Relaxed structures: P21/c Pd7Se2(10-1) on I4/mmm TiAl3(001)

1 cell of Pd7Se2(10-1) on 4 of TiAl3(001), with [010] along [110]; the film is strained by +1.2% and +0.6% in the plane and −1.2% along its normal. The learned potential PET-MAD placed the film on the substrate, for up to three pairs of terminations. DFT then relaxed up to 6 Å on each side of the interface, with the rest of the substrate held and the rest of the film rigid, and the same atoms of each slab alone.

The interface (36 Al, 35 Pd, 10 Se and 12 Ti atoms), relaxed in r2SCAN+rVV10:
93
Lattice="3.8156 3.8156 0 -7.6313 7.6313 0 0 0 38.4" pbc="T T F"
Al -0.002 3.811 7.51
Al -3.818 7.626 7.51
Al -0.002 7.626 7.51
Al -3.818 11.442 7.51
Ti -1.91 5.718 7.614
Ti 1.906 5.718 7.614
Ti -5.726 9.534 7.614
Ti -1.91 9.534 7.614
Al -0.001 1.909 9.66
Al -1.911 3.814 9.659
Al 1.904 3.814 9.659
Al -3.817 5.724 9.66
Al -0.001 5.724 9.66
Al -5.727 7.63 9.659
Al -1.911 7.629 9.659
Al -3.817 9.54 9.66
Al 1.907 1.908 11.798
Al -1.909 5.723 11.798
Al 1.906 5.723 11.798
Al -1.909 9.539 11.798
Ti 0 0 11.861
Ti -3.816 3.815 11.861
Ti 0 3.815 11.861
Ti -3.816 7.631 11.861
Al -0.001 1.914 13.97
Al -1.911 3.819 13.98
Al 1.907 3.822 13.972
Al -3.815 5.724 13.978
Al -0.002 5.727 13.978
Al -5.716 7.633 13.97
Al -1.904 7.628 13.979
Al -3.81 9.541 13.971
Al -7.618 7.632 16.041
Ti -1.908 1.911 16.128
Ti 1.918 1.92 16.101
Al -0.006 3.828 16.058
Ti -5.706 5.719 16.094
Ti -1.922 5.736 16.13
Al -3.802 7.639 16.082
Al -0.008 7.639 16.09
Al 0.077 1.905 18.105
Al -1.932 3.86 18.144
Al -0.045 5.724 18.147
Al -5.698 7.647 18.09
Al 1.958 3.723 18.176
Al -3.764 9.558 18.184
Al -3.914 5.744 18.261
Al -1.948 7.704 18.284
Pd -1.87 1.881 19.616
Pd 0.022 3.784 19.824
Pd -1.975 5.752 19.835
Pd -7.468 7.629 19.804
Pd 0.003 7.602 19.927
Pd -3.986 7.741 19.907
Pd -1.908 9.428 20.47
Se -5.875 8.964 21.27
Pd 2.022 3.707 21.658
Se 0.821 5.995 21.903
Pd -0.43 2.223 22.08
Se -4.039 6.283 22.31
Pd -1.471 7.018 22.334
Pd -2.436 4.468 22.529
Pd -3.718 8.741 22.772
Pd -6.42 7.589 23.242
Pd 0.187 4.401 23.656
Se 2.817 3.111 23.891
Pd -5.161 5.2 24.253
Se -1.627 3.358 24.827
Pd 1.004 2.112 25.108
Pd -0.128 6.612 25.316
Pd -4.504 7.744 25.317
Pd 2.222 4.853 25.596
Pd -2.763 5.407 25.615
Pd -3.423 10.335 25.813
Se -2.102 7.743 26.251
Pd -0.403 4.245 26.692
Se -6.114 8.274 27.154
Pd -4.865 5.811 27.467
Pd 2.072 3.03 27.7
Pd -3.076 3.613 27.848
Pd -0.519 1.813 27.95
Pd -3.76 8.489 27.945
Pd -2.002 6.25 28.315
Se 0.909 5.056 28.6
Pd -6.905 7.093 29.141
Pd -0.854 3.789 29.818
Pd -1.783 8.555 30.024
Pd 1.35 1.952 30.119
Se -3.1 5.014 30.177
Pd -4.286 7.198 30.232
Pd 2.433 4.574 30.391
Pd 0.035 6.44 30.399
Se -3.981 9.534 30.944

The strained slab of P21/c Pd7Se2(10-1) alone (35 Pd and 10 Se atoms), relaxed in r2SCAN+rVV10:
45
Lattice="3.8156 3.8156 0 -7.6313 7.6313 0 0 0 25.6" pbc="T T F"
Se 0.409 1.424 7.263
Pd -3.333 3.688 7.268
Pd 1.831 4.765 7.909
Pd -2.614 6.217 7.862
Pd -4.763 8.003 7.91
Pd -0.779 3.458 8.118
Pd -3.604 10.66 8.209
Pd -1.685 8.749 8.377
Se -0.31 5.77 8.595
Pd 1.551 2.399 9.252
Se -4.197 6.44 9.71
Pd -2.942 3.87 10.089
Pd -0.996 1.746 10.307
Pd -3.647 8.804 10.361
Pd -1.857 6.496 10.568
Pd -6.289 7.631 10.585
Pd 0.204 4.51 10.807
Se 2.815 3.239 11.162
Pd -5.083 5.224 11.678
Se -1.547 3.404 12.137
Pd 1.065 2.138 12.505
Pd -0.067 6.638 12.713
Pd -4.443 7.769 12.714
Pd 2.283 4.878 12.994
Pd -2.702 5.433 13.013
Pd -3.362 10.361 13.21
Se -2.041 7.769 13.648
Pd -0.342 4.271 14.089
Se -6.053 8.299 14.551
Pd -4.804 5.836 14.864
Pd 2.134 3.055 15.097
Pd -3.015 3.638 15.245
Pd -0.458 1.838 15.347
Pd -3.699 8.514 15.342
Pd -1.94 6.276 15.712
Se 0.971 5.082 15.998
Pd -6.844 7.119 16.538
Pd -0.793 3.814 17.215
Pd -1.721 8.58 17.422
Pd 1.411 1.977 17.517
Se -3.039 5.039 17.574
Pd -4.225 7.224 17.63
Pd 2.495 4.599 17.788
Pd 0.096 6.465 17.796
Se -3.92 9.559 18.341

The interface (36 Al, 35 Pd, 10 Se and 12 Ti atoms), relaxed in r2SCAN+rVV10:
93
Lattice="3.8156 3.8156 0 -7.6313 7.6313 0 0 0 38.4" pbc="T T F"
Al -0.002 3.811 7.633
Al -3.818 7.626 7.633
Al -0.002 7.626 7.633
Al -3.818 11.442 7.633
Ti -1.91 5.718 7.738
Ti 1.906 5.718 7.738
Ti -5.726 9.534 7.738
Ti -1.91 9.534 7.738
Al -0.001 1.909 9.783
Al -1.911 3.814 9.783
Al 1.904 3.814 9.783
Al -3.817 5.724 9.783
Al -0.001 5.724 9.783
Al -5.727 7.63 9.783
Al -1.911 7.629 9.783
Al -3.817 9.54 9.783
Al 1.907 1.908 11.921
Al -1.909 5.723 11.921
Al 1.906 5.723 11.921
Al -1.909 9.539 11.921
Ti 0 0 11.985
Ti -3.816 3.815 11.985
Ti 0 3.815 11.985
Ti -3.816 7.631 11.985
Al 0.005 1.906 14.092
Al -1.91 3.82 14.091
Al 1.907 3.813 14.09
Al -3.816 5.727 14.104
Al -0.006 5.723 14.091
Al -5.719 7.631 14.1
Al -1.909 7.633 14.101
Al -3.813 9.536 14.1
Ti 1.91 1.909 16.238
Al -0.002 3.82 16.182
Ti -1.91 5.721 16.235
Ti 1.905 5.725 16.211
Al -3.807 7.633 16.208
Al -0.011 7.629 16.182
Al -3.813 11.435 16.162
Ti -5.718 5.724 16.255
Al -0.067 1.872 18.183
Al -1.943 3.739 18.231
Al 1.89 3.895 18.245
Al -3.774 5.715 18.335
Al 0.029 5.713 18.267
Al -5.708 7.644 18.261
Al -1.894 7.601 18.308
Al -3.809 9.568 18.303
Pd 1.807 1.991 19.771
Pd -1.813 5.537 19.932
Pd -5.695 5.783 19.899
Pd 3.695 3.901 20.04
Pd 0.02 7.528 20.025
Pd -3.753 7.662 20.083
Se -0.765 2.968 20.522
Pd 0.966 4.792 20.522
Se -5.912 7.726 21.853
Se -1.7 7.694 21.999
Pd -3.717 5.631 22.153
Pd 2.274 2.76 22.39
Pd -2.361 3.16 22.446
Pd -0.148 1.445 22.772
Pd -0.972 5.55 22.869
Pd -3.836 8.265 22.938
Se 1.307 4.66 23.434
Pd -6.615 6.699 23.94
Se -2.967 4.827 24.42
Pd -0.413 3.492 24.775
Pd -1.542 8.071 24.953
Pd -5.918 9.203 24.954
Pd 0.808 6.312 25.234
Pd -4.177 6.867 25.252
Pd 2.794 4.163 25.45
Se -3.591 9.213 25.818
Pd -1.745 5.688 26.284
Se 0.075 2.119 26.798
Pd -6.303 7.203 27.129
Pd 0.634 4.477 27.37
Pd -4.274 5.099 27.405
Pd -1.971 3.276 27.605
Pd -5.191 9.823 27.619
Pd -3.093 7.807 27.894
Se -0.535 6.563 28.257
Pd -0.768 0.885 28.735
Se -5.02 6.705 29.276
Pd -2.112 5.248 29.514
Pd -0.168 3.368 29.804
Pd -3.468 10.002 29.872
Pd -5.984 8.835 30.023
Pd 0.975 6.018 30.081
Pd -0.865 8.215 30.088
Se 2.068 3.584 30.698
Pd -3.373 7.361 30.795

The strained slab of P21/c Pd7Se2(10-1) alone (35 Pd and 10 Se atoms), relaxed in r2SCAN+rVV10:
45
Lattice="3.8156 3.8156 0 -7.6313 7.6313 0 0 0 25.6" pbc="T T F"
Se -1.16 3 7.217
Se -1.817 7.691 7.703
Pd 1.527 1.793 7.792
Pd 0.326 6.45 7.916
Pd -4.178 7.046 7.852
Pd 2.703 4.532 8.062
Pd -2.141 5.181 8.158
Pd -3.075 9.853 8.346
Pd 0.215 3.881 9.037
Se -5.679 7.857 9.53
Pd -4.509 4.821 9.719
Pd 2.558 2.637 10.231
Pd -2.221 3.214 10.205
Pd -0.049 1.437 10.436
Pd -3.365 7.817 10.406
Pd -1.132 5.946 10.66
Se 1.379 4.689 11.015
Pd -6.468 6.572 11.459
Se -3.021 4.892 11.861
Pd -0.339 3.548 12.391
Pd -1.502 8.041 12.55
Pd -5.878 9.172 12.552
Pd 0.848 6.281 12.831
Pd -4.137 6.836 12.85
Pd 2.834 4.133 13.048
Se -3.551 9.182 13.416
Pd -1.705 5.658 13.881
Se 0.115 2.089 14.395
Pd -6.263 7.172 14.726
Pd 0.674 4.446 14.967
Pd -4.234 5.069 15.003
Pd -1.931 3.245 15.202
Pd -5.151 9.792 15.216
Pd -3.053 7.776 15.491
Se -0.495 6.532 15.854
Pd -0.728 0.854 16.332
Se -4.98 6.674 16.873
Pd -2.071 5.218 17.111
Pd -0.128 3.337 17.401
Pd -3.428 9.971 17.469
Pd -5.944 8.805 17.621
Pd 1.016 5.987 17.678
Pd -0.825 8.184 17.686
Se 2.108 3.553 18.296
Pd -3.333 7.331 18.392

The interface (36 Al, 35 Pd, 10 Se and 12 Ti atoms), relaxed in r2SCAN+rVV10:
93
Lattice="3.8156 3.8156 0 -7.6313 7.6313 0 0 0 38.4" pbc="T T F"
Al 0 1.908 7.546
Al -1.91 3.818 7.546
Al 1.906 3.818 7.546
Al -3.816 5.724 7.546
Al 0 5.724 7.546
Al -5.726 7.633 7.546
Al -1.91 7.633 7.546
Al -3.816 9.539 7.546
Al -1.908 1.908 9.645
Al 1.907 1.907 9.645
Ti -3.815 3.814 9.586
Ti 0.001 3.814 9.586
Al -5.724 5.723 9.645
Al -1.908 5.723 9.645
Ti -7.63 7.63 9.586
Ti -3.815 7.63 9.586
Al 0 1.907 11.732
Al -1.908 3.816 11.731
Al 1.907 3.816 11.731
Al -3.816 5.723 11.732
Al 0 5.723 11.732
Al -5.724 7.632 11.731
Al -1.908 7.632 11.731
Al -3.816 9.538 11.732
Ti -1.907 5.747 13.844
Ti -1.911 1.929 13.851
Ti 1.895 1.915 13.85
Al -3.82 3.841 13.884
Al -0.002 3.836 13.88
Al 3.801 3.822 13.883
Ti -5.734 5.737 13.85
Al -3.822 7.644 13.886
Al -0.016 1.925 15.983
Al 1.901 3.836 15.973
Al -1.887 3.88 15.988
Al -3.818 5.757 15.991
Al 0.006 5.774 15.99
Al -5.759 7.621 15.996
Al -1.91 7.668 15.991
Al -3.841 9.54 15.998
Ti -3.827 3.901 18.108
Ti 0.115 3.893 18.081
Ti -3.799 7.643 18.121
Al -5.805 9.425 18.131
Al -1.871 2.09 18.154
Ti 3.641 3.788 18.171
Al -5.773 5.784 18.242
Al -1.86 5.77 18.212
Pd -1.889 3.949 20.005
Pd -3.842 5.827 20.024
Pd -5.833 7.684 20.003
Pd -0.052 1.972 20.075
Se 1.662 3.865 20.141
Pd 0.007 5.832 20.112
Pd -1.895 7.728 20.067
Pd -3.889 9.553 20.09
Pd 3.21 3.86 21.974
Se -2.933 3.287 22.179
Se -3.18 7.001 22.16
Pd -5.748 6.346 22.331
Pd -1.246 5.077 22.667
Pd 0.529 2.796 22.773
Pd -4.491 8.907 22.9
Pd -1.143 7.815 23.294
Pd 1.893 5.466 23.631
Se -6.719 8.12 23.749
Pd -3.575 6.164 24.35
Se 0.071 4.344 24.8
Pd 2.688 3.108 25.119
Pd -2.26 3.792 25.327
Pd -2.82 8.739 25.328
Pd 0.09 2.033 25.608
Pd -1.079 6.403 25.626
Pd -5.555 7.516 25.824
Se -4.234 4.923 26.262
Pd 1.281 5.241 26.703
Se -4.43 9.27 27.165
Pd -3.181 6.806 27.478
Pd -0.06 0.21 27.711
Pd -1.393 4.608 27.859
Pd 1.164 2.808 27.961
Pd -2.076 9.484 27.956
Pd -0.318 7.246 28.326
Se -1.222 2.236 28.611
Pd -5.222 8.089 29.152
Pd 0.829 4.784 29.829
Pd -3.915 5.735 30.036
Pd -4.597 10.579 30.131
Se -1.417 6.009 30.188
Pd -2.602 8.194 30.243
Pd 0.302 1.754 30.402
Pd -2.097 3.62 30.41
Se -6.113 6.714 30.955
